Relaxed structures from a DFT study of the aqueous equilibrium [MnF2(H2O)4] ⇌ [MnF2(OH)(H2O)3]⁻ + H⁺

They can include metastable forms and fragments. Learned potentials proposed many of the starting structures.

A dissolved species (2 F, 8 H, 1 Mn and 4 O atoms, sextet), relaxed in B3LYP-D4 in a continuum of water:
15
pbc="F F F"
Mn 0.022 0.07 -0.133
F 1.928 0.308 0.457
F -1.88 -0.16 -0.738
O -0.033 2.271 -0.837
O 0.086 -2.143 0.543
O -0.709 0.726 1.962
O 0.752 -0.548 -2.235
H -0.897 2.703 -0.745
H 0.589 2.857 -0.379
H 0.71 -2.332 1.262
H -0.762 -2.506 0.847
H -0.078 0.567 2.682
H -1.539 0.322 2.262
H 1.634 -0.952 -2.257
H 0.176 -1.183 -2.691

A dissolved species (2 F, 6 H, 1 Mn and 3 O atoms, sextet), relaxed in B3LYP-D4 in a continuum of water:
12
pbc="F F F"
Mn 0.31 -0.496 -0.426
F 2.207 -0.919 -0.07
F -0.969 -1.174 -1.77
O -0.383 -2.016 1.119
O -0.522 1.026 0.96
O 0.919 1.253 -1.745
H -1.341 -2.073 1.265
H 0.215 1.845 -2.058
H -1.255 0.753 1.536
H 1.609 1.84 -1.397
H 0.003 -1.918 2.004
H -0.791 1.879 0.582

A dissolved species (2 F, 4 H, 1 Mn and 2 O atoms, sextet), relaxed in B3LYP-D4 in a continuum of water:
9
pbc="F F F"
Mn 0.857 -0.029 -0.43
F 1.308 1.632 -1.334
F 1.864 -1.686 -0.289
O 0.413 0.585 1.614
O -1.077 -0.58 -1.269
H -1.556 -1.331 -0.881
H 0.077 -0.08 2.237
H -1.739 0.121 -1.387
H -0.148 1.368 1.739

A dissolved species (2 F, 8 H, 1 Mn and 4 O atoms, sextet), relaxed in B3LYP-D4 in a continuum of water:
15
pbc="F F F"
Mn 0.579 -0.07 0.539
F 2.509 -0.571 0.241
F 0.469 0.215 2.531
O -0.067 -2.276 0.623
O 0.897 2.18 0.178
O 0.276 -0.101 -1.76
O -1.71 0.279 0.378
H 0.521 -2.89 0.155
H -0.953 -2.457 0.272
H 0.542 2.516 -0.66
H 0.514 2.752 0.861
H -0.513 -0.573 -2.069
H 1.017 -0.526 -2.222
H -2.107 0.58 1.211
H -1.974 0.944 -0.277

A dissolved species (2 F, 6 H, 1 Mn and 3 O atoms, sextet), relaxed in B3LYP-D4 in a continuum of water:
12
pbc="F F F"
Mn -0.672 0.281 -0.042
F -1.919 -0.658 1.169
F -0.968 1.789 -1.285
O 0.001 1.69 1.613
O 1.433 -0.427 -0.065
O -1.016 -1.246 -1.692
H 0.236 1.283 2.462
H 0.749 2.27 1.395
H 1.957 -0.321 0.745
H 1.599 -1.334 -0.368
H -0.929 -2.181 -1.442
H -0.472 -1.146 -2.49

A dissolved species (2 F, 8 H, 1 Mn and 4 O atoms, sextet), relaxed in B3LYP-D4 in a continuum of water:
15
pbc="F F F"
Mn -0.519 -0.543 0.11
F 0.365 -2.161 0.989
F -2.454 -0.929 -0.195
O 0.052 -1.243 -1.99
O -0.641 1.592 -0.661
O 1.838 -0.072 0.279
O -0.797 0.443 2.153
H 0.902 -0.912 -2.322
H -0.589 -1.032 -2.688
H 0.174 1.934 -1.062
H -1.331 1.743 -1.327
H 2.065 0.587 0.953
H 1.829 -0.93 0.75
H -0.69 1.408 2.163
H -0.204 0.116 2.849

A dissolved species with 12 outer waters (2 F, 32 H, 1 Mn and 16 O atoms, sextet), relaxed in B3LYP-D4 in a continuum of water:
51
pbc="F F F"
Mn 0.441 -0.418 -1.142
F 2.531 -0.659 -0.92
F -1.611 -0.104 -1.543
O 0.894 1.727 -1.561
O 0.27 -2.59 -0.681
O 0.144 -0.002 1.08
O 0.619 -0.901 -3.356
H 0.05 2.222 -1.693
H 1.384 2.203 -0.851
H 0.83 -2.861 0.087
H -0.64 -2.909 -0.45
H 0.999 -0.285 1.496
H -0.579 -0.547 1.48
H 1.5 -1.335 -3.484
H -0.039 -1.539 -3.672
O -0.19 2.562 1.875
H -0.17 2.599 2.843
H -0.109 1.598 1.64
O 3.179 -1.816 -3.163
H 3.257 -2.773 -3.031
H 3.06 -1.435 -2.252
O -2.099 -1.294 1.931
H -2.672 -0.605 1.495
H -2.368 -1.324 2.862
O 2.7 -0.699 1.672
H 3.169 0.105 1.997
H 2.781 -0.669 0.682
O -3.392 0.466 0.382
H -3.213 1.413 0.572
H -2.768 0.252 -0.351
O 3.897 1.718 2.269
H 3.312 2.253 1.68
H 3.747 2.072 3.159
O -2.561 3.124 0.659
H -1.726 3.027 1.182
H -3.026 3.891 1.024
O -1.694 2.568 -1.955
H -1.806 1.593 -1.903
H -2.037 2.888 -1.092
O -2.247 -3.356 0.042
H -2.711 -2.954 -0.729
H -2.312 -2.691 0.762
O -3.15 -2.115 -2.262
H -2.597 -1.317 -2.063
H -4.061 -1.789 -2.301
O 2.146 3.023 0.563
H 2.341 3.955 0.385
H 1.316 3.019 1.103
O 1.805 -3.301 1.512
H 2.174 -2.429 1.775
H 1.229 -3.563 2.246

A dissolved species with 12 outer waters (2 F, 30 H, 1 Mn and 15 O atoms, sextet), relaxed in B3LYP-D4 in a continuum of water:
48
pbc="F F F"
Mn 0.971 -0.922 -0.014
F 2.985 -1.172 0.247
F -0.362 -1.679 -1.371
O 0.605 -2.695 1.266
O 0.09 0.434 1.442
O 1.333 0.781 -1.343
H -0.353 -2.786 1.479
H 0.526 1.249 -1.674
H -0.238 0.025 2.28
H 1.95 1.476 -1.004
H 1.039 -2.591 2.152
H -0.691 0.902 1.054
O -1.479 -0.517 -3.507
H -1.011 -0.993 -2.778
H -2.429 -0.708 -3.34
O 3.215 2.544 -0.445
H 3.095 2.773 0.489
H 3.922 1.849 -0.451
O -2.074 1.489 0.176
H -1.753 1.745 -0.729
H -2.629 2.218 0.491
O -0.998 1.844 -2.254
H -1.24 1.063 -2.817
H -0.997 2.638 -2.837
O 4.889 0.405 -0.648
H 5.629 0.33 -0.028
H 4.211 -0.243 -0.324
O -2.714 -1.182 -0.253
H -1.854 -1.407 -0.692
H -2.614 -0.228 -0.033
O 1.61 -2.159 3.757
H 0.798 -1.638 3.928
H 2.292 -1.497 3.49
O 3.525 -0.449 2.74
H 3.276 0.484 2.814
H 3.35 -0.686 1.795
O -0.858 -0.842 3.674
H -1.432 -1.486 3.191
H -1.433 -0.381 4.303
O -4.105 -1.102 -2.646
H -3.729 -1.129 -1.733
H -4.686 -0.326 -2.655
O -0.97 4.136 -3.804
H -1.403 4.021 -4.664
H -0.062 4.398 -4.025
O -2.076 -2.58 1.97
H -2.682 -3.315 2.145
H -2.439 -2.091 1.185

A dissolved species (2 F, 3 H, 1 Mn and 2 O atoms, charge -1, sextet), relaxed in B3LYP-D4 in a continuum of water:
8
pbc="F F F"
Mn -0.53 -0.136 -0.536
F -1.748 -1.325 0.489
F -0.017 -0.973 -2.264
O 1.408 -0.39 0.566
O -0.822 1.84 -0.558
H -1.429 2.181 0.114
H 1.486 0.106 1.398
H 1.651 -1.303 0.791

A dissolved species (2 F, 1 H, 1 Mn and 1 O atoms, charge -1, sextet), relaxed in B3LYP-D4 in a continuum of water:
5
pbc="F F F"
Mn 0.228 -0.367 -0.141
F 1.79 -0.833 -1.226
F -0.635 -1.958 0.597
O -0.304 1.5 0.107
H -1.08 1.658 0.663

A dissolved species (2 F, 3 H, 1 Mn and 2 O atoms, charge -1, sextet), relaxed in B3LYP-D4 in a continuum of water:
8
pbc="F F F"
Mn -0.523 -0.072 0.594
F -1.129 -1.956 0.437
F -0.043 0.437 2.455
O -1.462 1.369 -0.426
O 1.538 -0.318 -0.259
H 1.634 -1.012 -0.931
H -1.943 1.076 -1.212
H 1.929 0.477 -0.658

A dissolved species (2 F, 3 H, 1 Mn and 2 O atoms, charge -1, sextet), relaxed in B3LYP-D4 in a continuum of water:
8
pbc="F F F"
Mn -0.738 0.191 -0.033
F -1.895 -0.579 -1.456
F -1.333 -0.414 1.764
O 1.086 -1.063 -0.391
O -0.09 2.063 -0.287
H 1.901 -0.76 0.041
H 1.011 -2.004 -0.163
H 0.056 2.566 0.526

A dissolved species (2 F, 3 H, 1 Mn and 2 O atoms, charge -1, sextet), relaxed in B3LYP-D4 in a continuum of water:
8
pbc="F F F"
Mn -0.689 0.098 -0.337
F -0.898 -1 -1.98
F -2.2 -0.183 0.923
O 0.916 -1.137 0.635
O 0.05 1.94 -0.578
H 1.535 -0.652 1.204
H 1.476 -1.641 0.023
H -0.19 2.576 0.11

A dissolved species with 12 outer waters (2 F, 27 H, 1 Mn and 14 O atoms, charge -1, sextet), relaxed in B3LYP-D4 in a continuum of water:
44
pbc="F F F"
Mn -0.601 0.182 0.647
F -1.697 -0.966 1.891
F -1.003 -0.555 -1.219
O 1.455 -0.176 1.08
O -0.824 2.182 0.774
H -1.723 2.469 0.526
H 1.76 0.263 1.923
H 1.707 -1.147 1.121
O 1.821 -3.185 -1.656
H 1.748 -2.287 -2.081
H 2.406 -3.71 -2.223
O -0.975 -3.27 -1.205
H -1.07 -2.291 -1.24
H -0.032 -3.414 -1.435
O 0.24 3.098 2.978
H -0.207 2.799 2.12
H 0.614 3.97 2.783
O -3.839 -1.821 0.511
H -3.064 -1.505 1.031
H -3.452 -2.39 -0.17
O 0.524 3.005 -1.316
H 0.659 3.964 -1.287
H 0.028 2.764 -0.465
O -1.656 1.712 -2.568
H -1.477 0.836 -2.158
H -0.88 2.25 -2.296
O -0.696 -3.447 1.561
H -1.063 -2.566 1.804
H -0.864 -3.493 0.589
O 2.595 1.182 -1.097
H 2.299 0.714 -0.285
H 1.935 1.907 -1.201
O 2.106 1.161 3.299
H 1.473 1.925 3.217
H 2.99 1.555 3.255
O 1.312 -0.727 -2.64
H 0.436 -0.657 -2.199
H 1.855 -0.046 -2.174
O -3.37 2.65 -0.586
H -3.639 3.554 -0.809
H -2.825 2.351 -1.354
O 1.948 -2.78 1.088
H 2.005 -2.979 0.125
H 1.039 -3.081 1.34

A dissolved species with 12 outer waters (2 F, 27 H, 1 Mn and 14 O atoms, charge -1, sextet), relaxed in B3LYP-D4 in a continuum of water:
44
pbc="F F F"
Mn -0.657 0.082 0.236
F -1.914 -1.037 1.352
F -0.884 -0.584 -1.681
O 1.274 -0.422 0.994
O -0.807 2.083 0.387
H -1.621 2.441 -0.023
H 1.458 -0.029 1.892
H 1.456 -1.408 1.033
O 1.605 -3.052 0.919
H 0.652 -3.307 0.99
H 1.814 -3.164 -0.037
O -3.165 2.888 -1.047
H -2.992 2.242 -1.777
H -3.071 3.76 -1.459
O 1.621 -0.654 -2.743
H 0.689 -0.587 -2.439
H 2.111 -0.041 -2.142
O -0.877 -3.294 -1.866
H -0.966 -2.315 -1.853
H 0.093 -3.427 -1.931
O 1.619 0.826 3.337
H 0.892 1.496 3.253
H 2.44 1.341 3.341
O 1.948 -3.185 -1.839
H 1.943 -2.263 -2.214
H 2.603 -3.684 -2.349
O 1.238 3.214 -0.821
H 1.568 3.909 -0.233
H 0.443 2.815 -0.343
O -1.123 -3.558 0.902
H -1.461 -2.661 1.135
H -1.121 -3.556 -0.084
O -0.525 2.438 2.944
H -0.669 2.399 1.939
H -0.565 3.371 3.2
O 2.836 0.967 -0.866
H 2.398 0.452 -0.152
H 2.328 1.816 -0.876
O -2.637 0.963 -2.952
H -2.196 1.321 -3.737
H -1.967 0.373 -2.528
O -2.125 0.241 3.722
H -2.076 -0.263 2.878
H -1.611 1.055 3.538

A dissolved species with 12 outer waters (2 F, 31 H, 1 Mn and 16 O atoms, charge -1, sextet), relaxed in B3LYP-D4 in a continuum of water:
50
pbc="F F F"
Mn -0.495 -0.159 0.18
F 1.325 0.27 1.11
F -0.324 -2.244 0.473
O -2.62 -0.745 -0.748
O -1.041 1.875 -0.165
O -1.719 -0.032 2.123
O 0.442 -0.328 -1.893
H -2.903 -1.578 -0.302
H -3.203 -0.019 -0.423
H -0.75 2.199 -1.029
H -1.289 0.591 2.765
H -2.559 0.397 1.886
H 0.79 0.563 -2.167
H -0.281 -0.549 -2.531
O 2.76 2.115 -0.084
H 2.229 1.428 0.397
H 2.575 2.96 0.387
O -3.578 1.567 0.328
H -2.632 1.828 0.073
H -4.167 2.192 -0.118
O -0.415 3.534 1.67
H -0.669 2.89 0.9
H -1.123 4.193 1.711
O 3.04 -1.609 1.853
H 2.411 -0.887 1.609
H 2.763 -2.349 1.272
O 1.921 -3.481 0.03
H 2.223 -3.052 -0.806
H 1.04 -3.052 0.205
O -1.785 -1.021 -3.318
H -2.142 -0.326 -3.891
H -2.25 -0.909 -2.452
O 2.094 4.468 1.258
H 1.147 4.206 1.403
H 2.056 5.218 0.646
O 2.58 -2.023 -2.229
H 2.457 -2.489 -3.069
H 1.802 -1.415 -2.158
O -0.451 1.759 3.72
H -0.436 2.486 3.043
H -0.989 2.1 4.451
O 1.627 -6.179 -0.309
H 0.871 -6.298 -0.903
H 1.712 -5.197 -0.207
O -2.744 -3.186 0.501
H -1.784 -2.932 0.573
H -3.077 -3.18 1.41
O 1.459 2.111 -2.434
H 2.112 2.114 -3.15
H 1.991 2.174 -1.591

A dissolved species with 12 outer waters (2 F, 31 H, 1 Mn and 16 O atoms, charge -1, sextet), relaxed in B3LYP-D4 in a continuum of water:
50
pbc="F F F"
Mn -0.648 0.562 0.236
F 1.305 0.687 1.009
F -1.018 -1.345 1.029
O -2.811 0.38 -0.624
O -0.6 2.53 -0.613
O -1.471 1.396 2.205
O 0.048 -0.34 -1.739
H -3.429 -0.028 0
H -3.14 1.299 -0.761
H -0.099 3.157 -0.072
H -1.696 0.701 2.841
H -2.279 1.969 2.133
H 0.181 0.41 -2.365
H -0.576 -0.983 -2.166
O 1.542 0.532 3.587
H 0.977 1.219 3.968
H 1.465 0.655 2.6
O -1.506 -2.341 -2.694
H -1.326 -2.871 -1.868
H -2.456 -2.151 -2.669
O -0.885 -3.557 -0.366
H 0.084 -3.75 -0.37
H -0.96 -2.736 0.187
O 1.859 -3.921 -0.265
H 2.016 -3.772 0.696
H 2.157 -3.091 -0.713
O -3.603 3.057 1.878
H -4.453 2.617 2.031
H -3.537 3.158 0.895
O 0.203 -1.898 3.286
H -0.284 -1.695 2.444
H 0.658 -1.052 3.506
O 2.224 -3.517 2.462
H 2.129 -4.355 2.939
H 1.477 -2.947 2.79
O 0.558 2.088 -2.858
H 0.088 2.367 -1.989
H 0.1 2.538 -3.582
O 3.242 2.344 -2.442
H 2.278 2.275 -2.66
H 3.7 2.002 -3.224
O 2.511 -1.626 -1.639
H 3.019 -0.932 -1.154
H 1.619 -1.217 -1.721
O 3.575 0.559 -0.305
H 2.732 0.647 0.21
H 3.49 1.208 -1.039
O -3.088 3.087 -0.779
H -3.307 3.696 -1.498
H -2.066 2.982 -0.757
